Relaxed surfaces of Ta7Cu3O19 (P63/m)

Miller indices refer to the conventional cell with roughly a = 6.2 Å, c = 20.2 Å. A slab's termination, or an adsorbate's site, needn't be the most stable one. Unless it was free, the lattice is the bulk crystal's, which may come from another functional.

A (10-10) slab (12 Cu, 76 O and 28 Ta atoms), relaxed in r2SCAN with the first 42 atoms held:
116
Lattice="6.2289 0 0 0 20.2122 0 0 0 24.8107" pbc="T T F"
O 0.767 3.119 11.044
O 0.767 6.987 11.044
O 1.093 15.159 11.1
O 1.477 11.244 11.348
Ta 1.117 13.271 11.346
Ta 1.117 17.047 11.346
O 1.477 19.074 11.348
Cu 0 0 11.505
Ta 3.114 0 11.505
O 3.114 3.281 11.505
O 3.114 6.825 11.505
Cu 0 10.106 11.505
Ta 3.114 10.106 11.505
O 3.114 13.387 11.505
O 3.114 16.931 11.505
O 4.752 1.138 11.662
Ta 5.111 3.165 11.665
Ta 5.111 6.941 11.665
O 4.752 8.968 11.662
O 5.136 5.053 11.91
O 5.462 13.225 11.966
O 5.462 17.093 11.966
O 2.16 1.138 12.844
O 2.16 8.968 12.844
O 3.797 11.244 13.002
O 3.797 19.074 13.002
O 1.753 5.053 13.054
Ta 1.978 3.165 13.155
Ta 1.978 6.941 13.155
O 0 2.782 13.303
O 0 7.325 13.303
O 1.541 13.225 13.307
Ta 3.975 13.271 13.314
Ta 3.975 17.047 13.314
O 1.541 17.093 13.307
O 3.775 15.159 13.459
O 3.889 3.119 13.769
O 3.889 6.987 13.769
Cu 1.557 0 14.202
Cu 4.672 0 14.202
Cu 1.557 10.106 14.202
Cu 4.672 10.106 14.202
O 5.135 5.053 7.253
O 1.134 11.676 7.373
O 0.883 15.159 7.367
O 1.134 18.642 7.373
O 5.336 1.357 7.557
O 5.336 8.749 7.557
O 3.165 2.961 7.863
Ta 5.108 3.171 7.925
Ta 5.108 6.935 7.925
O 3.165 7.145 7.863
O 4.877 13.261 7.868
O 4.877 17.057 7.868
Ta 0.618 13.294 7.979
Ta 0.618 17.024 7.979
O 0.723 3.269 8.503
O 0.723 6.837 8.503
Cu 1.558 10.216 8.572
Cu 1.558 20.102 8.572
Cu 4.825 0.068 8.771
Cu 4.825 10.038 8.771
O 2.289 13.397 9.166
O 2.289 16.922 9.166
Ta 2.272 3.184 9.53
Ta 2.272 6.922 9.53
O 2.498 5.053 9.64
Ta 4.143 13.274 9.657
Ta 4.143 17.044 9.657
O 4.686 3.213 9.783
O 4.686 6.893 9.783
O 6.215 12.918 9.776
O 6.215 17.4 9.776
O 4.457 15.159 9.91
O 2.392 1.032 9.976
O 2.392 9.074 9.976
O 4.065 11.273 10.102
O 4.065 19.045 10.102
O 5.448 13.147 14.721
O 5.448 17.171 14.721
Ta 5.351 3.153 15.089
O 1.545 3.301 15.131
O 1.545 6.805 15.131
Ta 5.351 6.954 15.089
O 5.628 5.053 15.236
Ta 1.161 13.235 15.225
Ta 1.161 17.083 15.225
O 5.471 1.136 15.348
O 5.471 8.971 15.348
O 3.129 13.078 15.27
O 1.252 15.159 15.321
O 3.129 17.241 15.27
O 1.05 11.128 15.655
O 1.05 19.19 15.655
O 3.859 3.227 16.389
O 3.859 6.88 16.389
Ta 4.598 13.353 16.642
Ta 4.598 16.965 16.642
Ta 0.469 0.564 16.793
Ta 0.469 9.542 16.793
Ta 2.079 3.247 16.913
Ta 2.079 6.859 16.913
O 0.172 2.64 16.993
O 0.172 7.467 16.993
O 0.232 13.283 16.971
O 0.232 17.035 16.971
O 4.167 15.159 17.112
O 2.22 1.308 17.491
O 2.22 8.798 17.491
O 1.948 5.053 17.615
Cu 3.346 10.331 17.659
O 3.841 12.138 17.71
O 3.841 18.18 17.71
Cu 3.346 19.987 17.659
O 5.636 10.119 18.045
O 5.636 20.199 18.045

A (10-10) slab (12 Cu, 76 O and 28 Ta atoms), relaxed in r2SCAN with the first 36 atoms held:
116
Lattice="6.2289 0 0 0 20.2122 0 0 0 25.6887" pbc="T T F"
O 2.16 1.138 11.486
O 2.16 8.968 11.486
O 3.797 11.244 11.644
O 3.797 19.074 11.644
O 1.753 5.053 11.696
Ta 1.978 3.165 11.797
Ta 1.978 6.941 11.797
O 0 2.782 11.945
O 0 7.325 11.945
O 1.541 13.225 11.949
O 1.541 17.093 11.949
Ta 3.975 13.271 11.956
Ta 3.975 17.047 11.956
O 3.775 15.159 12.101
O 3.889 3.119 12.411
O 3.889 6.987 12.411
Cu 1.557 0 12.844
Cu 4.672 0 12.844
Cu 1.557 10.106 12.844
Cu 4.672 10.106 12.844
O 5.455 13.225 13.278
O 5.455 17.093 13.278
O 5.568 5.053 13.588
O 1.573 3.119 13.739
Ta 5.368 3.165 13.732
Ta 5.368 6.941 13.732
O 1.573 6.987 13.739
O 3.114 12.888 13.743
O 3.114 17.431 13.743
Ta 1.136 13.271 13.892
Ta 1.136 17.047 13.892
O 5.546 1.138 14.045
O 5.546 8.968 14.045
O 1.361 15.159 13.993
O 0.955 11.244 14.202
O 0.955 19.074 14.202
O 2.05 7.534 6.836
O 3.773 12.748 6.967
O 2.041 4.542 7.508
Cu 2.004 9.084 7.739
O 2.459 17.191 8.051
O 6.112 17.365 8.15
Ta 2.276 6.325 8.162
O 4.261 6.265 8.165
O 4.514 3.044 8.298
O 0.266 12.908 8.407
O 4.457 15.101 8.408
O 2.478 1.108 8.546
Ta 2.638 2.965 8.461
Ta 4.489 13.191 8.466
Ta 4.273 16.988 8.707
O 4.098 19.047 8.917
O 2.024 10.37 9.014
O 4.642 11.093 9.05
O 0.536 6.669 9.126
Cu 0.246 10.777 9.053
O 0.825 3.076 9.585
Ta 1.141 17.215 9.6
O 1.064 15.256 9.734
Ta 5.013 6.654 9.867
O 2.999 13.102 9.889
O 2.898 6.802 10.005
O 4.734 8.641 10.041
Ta 1.063 13.51 10.043
O 1.443 19.139 9.981
Ta 3.148 20.141 10.015
Ta 5.246 3.075 10.206
O 3.158 3.447 10.185
Ta 3.502 10.08 10.156
O 3.082 16.808 10.228
Cu 6.194 0.005 10.318
O 4.731 1.173 10.35
O 5.428 17.101 10.482
O 5.144 4.951 10.599
O 5.436 13.302 10.696
Cu 0.12 9.276 11.05
Cu 2.995 19.382 14.639
O 3.907 3.196 14.993
O 4.199 15.058 15.09
O 3.915 6.995 15.206
O 4.612 11.279 15.339
Cu 3.15 10.111 15.371
O 0.032 6.702 15.46
Ta 4.098 13.181 15.483
O 6.185 13.553 15.504
Ta 5.841 20.186 15.533
Ta 2.052 3.404 15.646
O 4.609 18.747 15.648
O 1.672 9.033 15.707
Ta 6.195 10.035 15.674
O 0.217 16.908 15.684
O 0.115 2.996 15.8
Ta 4.33 16.76 15.822
O 2.051 5.15 15.955
Ta 1.973 7.109 16.088
O 2.29 13.182 16.104
Cu 2.868 0.671 16.636
O 4.701 0.987 16.639
O 2.579 16.775 16.563
O 1.09 0.264 16.675
O 5.245 8.941 16.771
Ta 5.071 6.882 16.982
O 0.636 11.214 17.142
Ta 4.854 3.084 17.223
Ta 0.476 13.071 17.228
O 2.848 2.802 17.281
O 4.886 4.995 17.281
O 4.83 13.15 17.39
O 3.232 7.259 17.539
Ta 0.838 16.431 17.527
O 5.083 16.371 17.524
O 0.655 7.085 17.637
Cu 1.111 19.19 17.95
O 1.073 14.649 18.181
O 5.571 2.642 18.722
O 1.065 17.64 18.853

A (10-12) slab (18 Cu, 114 O and 42 Ta atoms), relaxed in r2SCAN with the first 92 atoms held:
174
Lattice="6.2289 0 0 0 22.9113 0 0 0 31.2358" pbc="T T F"
O 1.361 9.022 11.872
O 0.767 18.26 11.921
Ta 4.232 6.702 12.209
O 5.455 11.065 12.152
O 0 6.73 12.404
O 3.114 18.185 12.404
Ta 5.111 18.008 12.49
Ta 2.254 22.266 12.532
O 2.16 15.664 12.576
O 4.687 22.303 12.559
O 0.682 4.135 12.715
O 2.347 6.37 12.735
Ta 1.136 10.735 12.672
O 3.114 11.144 12.722
O 4.207 8.483 12.881
Cu 1.557 2.565 13.238
Cu 4.672 2.565 13.238
Cu 1.557 14.021 13.238
Cu 4.672 14.021 13.238
O 5.136 19.558 13.596
O 0.767 21.672 13.742
O 2.432 0.996 13.762
O 0 16.898 13.755
Ta 1.978 17.306 13.805
O 4.656 5.738 13.918
Ta 0.861 5.775 13.945
O 0.955 12.377 13.901
Ta 4.232 10.034 13.987
O 0 9.856 14.073
O 3.114 21.312 14.073
O 3.889 16.977 14.325
Ta 5.111 21.339 14.268
O 2.347 9.782 14.556
O 1.753 19.019 14.605
O 5.546 14.459 14.834
O 4.592 11.821 14.943
O 4.069 2.93 14.972
O 0.66 7.373 14.962
O 2.34 5.112 15.09
O 4.752 0.217 15.221
O 0 4.596 15.341
O 1.573 16.351 15.497
Ta 5.368 16.395 15.512
Cu 0 1.295 15.618
Ta 3.114 1.295 15.618
Ta 0 12.751 15.618
Cu 3.114 12.751 15.618
Ta 1.978 20.637 15.583
Ta 4.251 4.864 15.653
Ta 0.861 9.107 15.723
O 4.656 9.15 15.739
O 0 20.906 15.894
O 1.477 2.373 16.015
O 3.889 20.389 16.146
O 1.637 13.681 16.292
O 5.568 18.128 16.274
O 2.16 22.572 16.263
O 0.682 11.042 16.402
O 4.476 6.482 16.631
O 3.882 15.719 16.68
O 2.34 8.525 16.911
Ta 1.117 4.162 16.968
O 3.114 4.189 17.163
Ta 1.997 15.468 17.249
O 0 15.645 17.163
O 5.274 13.124 17.335
Ta 5.368 19.726 17.29
O 1.573 19.763 17.318
Ta 4.251 8.195 17.431
O 3.797 1.594 17.474
O 5.462 3.829 17.494
O 0 8.603 17.481
O 1.093 5.943 17.64
Cu 1.557 0.025 17.997
Cu 4.672 0.025 17.997
Cu 1.557 11.481 17.997
Cu 4.672 11.481 17.997
O 2.022 17.018 18.354
O 3.114 14.358 18.514
O 3.882 19.132 18.501
O 5.546 21.367 18.521
Ta 5.092 14.766 18.564
O 1.541 3.198 18.677
Ta 3.975 3.235 18.704
Ta 1.117 7.493 18.746
O 4.069 9.837 18.659
O 3.114 7.316 18.832
O 0 18.772 18.832
Ta 1.997 18.799 19.027
O 0.774 14.436 19.083
O 5.462 7.242 19.315
O 4.867 16.479 19.364
O 2.67 8.535 7.631
O 5.476 8.596 7.714
Ta 0.981 9.382 7.882
O 0.984 11.244 7.883
O 5.513 18.424 7.997
Cu 4.773 16.779 8.421
Cu 0.791 17.564 8.876
O 3.181 19.61 9.018
Ta 4.056 8.438 9.113
O 4.025 15.235 9.08
O 3.114 12.407 9.225
Ta 5.072 19.863 9.247
Ta 1.224 12.571 9.415
O 5.092 21.827 9.527
O 1.025 8.975 9.589
O 0.711 19.752 9.819
O 3.915 10.017 9.913
O 5.611 12.342 9.909
O 1.391 14.418 9.912
O 2.271 17.102 9.989
O 1.488 3.039 10.11
O 0.773 5.604 10.195
O 2.947 7.297 10.307
O 5.325 7.623 10.367
Cu 6.175 15.472 10.54
Ta 3.1 15.483 10.645
Cu 3.057 3.863 10.692
Ta 2.265 19.064 10.708
Ta 5.083 0.23 10.946
Ta 0.127 3.913 10.93
Ta 1.047 7.394 10.891
Ta 4.027 11.878 10.913
O 4.656 19.049 10.866
O 1.637 11.702 11.011
O 3.188 0.469 11.088
O 4.501 4.969 11.157
O 5.247 2.265 11.307
O 0.682 0.016 11.518
O 4.72 16.289 11.452
O 3.8 13.657 11.585
O 2.551 20.693 11.577
O 2.392 11.792 19.643
O 5.533 2.615 19.698
O 0.943 0.376 19.757
O 3.929 4.919 19.805
O 1.468 9.175 19.934
O 1.538 20.454 20.01
O 1.312 5.998 20.059
Ta 1.131 2.226 20.212
O 3.045 2.258 20.2
Ta 3.234 10.134 20.297
O 4.513 13.943 20.323
Ta 5.051 18.129 20.273
Ta 2.184 13.887 20.441
Cu 2.931 21.596 20.426
Ta 4.115 6.582 20.65
Cu 0.042 10.151 20.567
Ta 6.041 21.704 20.584
O 3.086 18.123 20.677
O 4.438 22.556 20.766
O 0.655 17.815 21.05
O 3.707 8.487 21.128
O 5.228 19.926 21.106
O 4.77 11.003 21.281
O 0.557 13.068 21.276
O 2.201 15.483 21.383
O 1.029 3.56 21.707
Ta 1.108 5.418 21.729
O 4.839 16.649 21.72
Ta 4.965 12.944 21.818
O 5.61 6.244 21.877
O 3.048 12.868 21.959
O 2.784 6.1 22.193
O 0.587 22.113 22.219
Cu 3.818 19.895 22.33
Ta 1.962 17.34 22.364
Cu 1.533 20.666 22.748
O 2.312 19.046 23.1
O 5.143 14.138 23.323
Ta 5.013 16.044 23.36
O 0.501 16.843 23.599
O 3.337 16.643 23.859

A (10-11) slab (12 Cu, 76 O and 28 Ta atoms), relaxed in r2SCAN with the first 45 atoms held:
116
Lattice="6.2289 0 0 3.1144 20.9196 0 0 0 25.0941" pbc="T T F"
O 4.592 18.469 10.631
O 8.576 16.396 10.717
O 4.656 12.313 11.016
Ta 7.089 12.356 11.034
Ta 2.254 5.782 11.118
O 4.687 5.824 11.136
Cu 1.557 9.069 11.076
Cu 4.672 9.069 11.076
Cu 3.114 19.529 11.076
Ta 6.229 19.529 11.076
O 0.767 1.742 11.435
O 7.866 20.588 11.521
O 6.889 14.143 11.66
O 3.114 1.779 11.922
O 2.432 7.659 11.943
Ta 5.111 1.626 12.046
Ta 7.089 16.004 12.008
O 4.656 16.05 12.013
O 6.911 18.043 12.228
O 2.34 11.971 12.299
O 6.996 5.479 12.432
O 4.069 9.818 12.682
O 6.229 11.524 12.662
O 5.274 20.283 12.663
O 5.136 3.387 12.77
O 3.114 5.203 12.836
Ta 4.251 11.857 12.904
Ta 5.111 5.274 13.02
O 2.34 15.708 13.297
O 6.229 0.833 13.531
Ta 1.978 1.242 13.486
O 4.752 7.233 13.54
O 4.476 13.655 13.489
Ta 3.114 8.373 13.682
Cu 6.229 8.373 13.682
Cu 4.672 18.833 13.682
Cu 7.786 18.833 13.682
O 1.477 9.513 13.824
O 6.229 15.914 13.833
O 1.753 3.092 13.875
Ta 4.251 15.505 13.878
O 3.889 1.039 14.067
Ta 7.346 11.472 14.344
Ta 1.978 4.89 14.46
O 3.114 11.543 14.528
O 2.268 5.994 6.647
O 6.831 17.529 7.182
O 7.075 11.4 7.396
O 3.425 12.993 7.444
O 5.879 6.727 7.594
O 5.575 0.641 7.755
O 1.537 8.8 7.799
Ta 7.841 13.082 7.925
O 7.519 14.908 7.898
Ta 1.534 6.815 7.97
Cu 3.082 9.818 8.123
O 3.171 2.2 8.273
Ta 5.078 2.373 8.444
O 4.897 4.377 8.483
O 4.593 10.839 8.469
O 3.275 17.12 8.502
Cu 7.933 20.073 8.537
Ta 6.266 9.894 8.583
Ta 7.56 16.861 8.596
Cu 0.885 0.07 8.78
O 0.7 2.645 9.012
Ta 5.024 6.065 9.215
Ta 4.342 12.906 9.197
O 6.28 12.958 9.24
O 3.101 6.627 9.288
O 5.405 8.414 9.466
O 4.205 14.705 9.458
O 7.231 18.699 9.579
O 6.982 5.995 9.734
O 2.381 12.661 9.689
O 2.394 0.077 9.926
Ta 2.261 2.182 10.039
O 6.182 16.346 10.018
Ta 4.184 16.582 10.108
O 4.646 2.07 10.203
O 7.054 10.515 10.164
O 2.558 4.028 10.456
O 6.215 5.295 14.539
O 2.124 6.961 14.621
O 7.239 13.423 14.579
O 4.124 17.368 14.723
O 5.533 11.307 15.019
O 3.844 4.768 15.147
O 3.706 9.205 15.258
O 3.026 14.873 15.327
O 8.664 19.522 15.298
Ta 5.355 0.891 15.364
Ta 7.17 15.04 15.433
O 1.339 0.699 15.505
O 5.526 2.593 15.747
Cu 6.964 7.19 15.898
O 5.347 15.025 16.033
O 7.672 17.068 15.97
Ta 3.177 17.955 16.226
O 1.305 4.485 16.257
O 1.77 10.984 16.282
Ta 3.688 10.87 16.351
Cu 6.198 18.058 16.429
Ta 5.491 4.668 16.493
O 4.149 0.341 16.804
O 4.726 19.081 16.945
Ta 2.289 0.015 17.012
O 5.58 6.563 16.955
Ta 3.56 14.593 17.091
O 3.948 12.8 17.2
O 7.898 14.583 17.244
Cu 4.985 8.192 17.428
O 3.645 16.587 17.498
O 4.279 9.839 17.725
O 4.941 3.996 17.991
O 1.612 0.673 18.441

A (0001) slab (12 Cu, 76 O and 28 Ta atoms), relaxed in r2SCAN:
116
Lattice="6.2289 0 0 0 10.7887 0 0 0 35.1122" pbc="T T F"
O 3.839 3.579 7.184
O 3.944 0.065 7.33
O 4.532 7.108 7.277
O 0.268 10.77 8.655
Ta 3.874 3.659 8.884
Ta 4.374 0.23 8.973
O 2.876 5.548 9.005
Ta 4.298 7.182 8.963
O 2.537 8.127 9.075
O 5.479 2.083 9.165
O 1.471 3.498 9.217
O 5.386 4.954 9.226
O 3.113 1.847 9.295
O 0.25 7.145 9.367
O 5.021 9.057 9.367
Ta 1.176 1.521 9.53
Ta 0.96 9.079 9.523
Ta 1.029 5.359 9.58
O 2.341 10.537 9.762
O 4.7 0.173 11.31
O 3.725 3.883 11.3
O 4.013 6.735 11.3
O 0.915 1.406 11.39
O 1.395 5.438 11.416
O 0.711 9.238 11.406
Cu 3.094 10.758 12.302
Cu 4.561 2.64 12.398
Ta 3.334 5.36 12.419
Cu 4.499 8.152 12.396
Cu 1.604 2.706 12.538
Cu 1.699 8.123 12.522
Ta 6.034 10.781 12.625
Cu 0.036 5.169 12.651
O 1.655 10.648 13.538
O 5.473 1.533 13.628
O 2.436 6.84 13.638
O 5.215 9.37 13.629
O 2.141 4.093 13.652
O 4.752 5.21 13.708
O 6.192 3.574 15.307
O 3.105 8.991 15.285
O 3.83 0.536 15.605
O 1.523 1.816 15.594
Ta 1.947 3.788 15.611
O 0.756 5.776 15.636
Ta 2.226 7.185 15.586
O 0.731 8.438 15.575
Ta 2.001 10.68 15.55
Ta 5.359 1.798 15.734
O 3.888 3.18 15.669
O 4.67 7.149 15.654
Ta 5.082 9.051 15.716
O 6.203 10.752 15.67
Ta 5.067 5.165 15.784
O 3.09 5.397 15.822
O 2.43 7.314 17.531
O 1.985 10.381 17.463
O 5.544 1.919 17.581
O 1.748 3.836 17.556
O 5.099 4.987 17.649
O 4.862 9.23 17.556
O 6.204 0.002 19.291
Ta 1.952 10.559 19.328
Ta 1.968 3.657 19.396
O 3.089 5.358 19.442
Ta 2.245 7.193 19.378
O 0.773 8.574 19.444
O 3.87 0.381 19.476
O 1.556 1.754 19.459
Ta 5.341 1.79 19.526
O 3.845 3.043 19.537
O 0.716 5.931 19.507
O 4.637 7.21 19.518
Ta 5.062 9.182 19.501
Ta 5.116 5.285 19.562
O 6.219 3.597 19.827
O 3.077 8.968 19.805
O 1.638 10.604 21.404
O 5.551 1.445 21.474
O 2.1 3.976 21.483
O 2.359 6.927 21.484
O 5.256 9.487 21.46
O 4.77 5.254 21.574
Ta 2.92 5.386 22.487
Cu 3.151 10.564 22.461
Cu 4.814 2.729 22.59
Cu 4.719 8.1 22.574
Cu 1.384 2.758 22.716
Cu 1.447 8.034 22.714
Ta 0.219 10.754 22.693
Cu 6.209 5.364 22.81
O 4.51 0.044 23.696
O 3.825 3.843 23.706
O 4.03 6.8 23.722
O 0.899 1.34 23.812
O 1.586 5.568 23.802
O 0.611 9.277 23.812
O 5.456 5.143 25.35
Ta 4.144 10.754 25.532
Ta 4.075 3.684 25.589
Ta 4.29 6.916 25.582
O 3.364 1.75 25.745
O 1.907 3.663 25.745
O 6.227 7.241 25.818
O 2.365 7.478 25.947
O 4.585 8.893 25.895
O 2.271 10.349 25.886
O 5.652 2.733 26.038
O 5.991 0.154 26.107
Ta 1.183 1.787 26.149
Ta 1.26 5.625 26.139
Ta 0.76 9.054 26.228
O 3.383 5.375 26.457
O 1.418 1.714 27.835
O 0.83 5.459 27.782
O 0.725 8.973 27.928
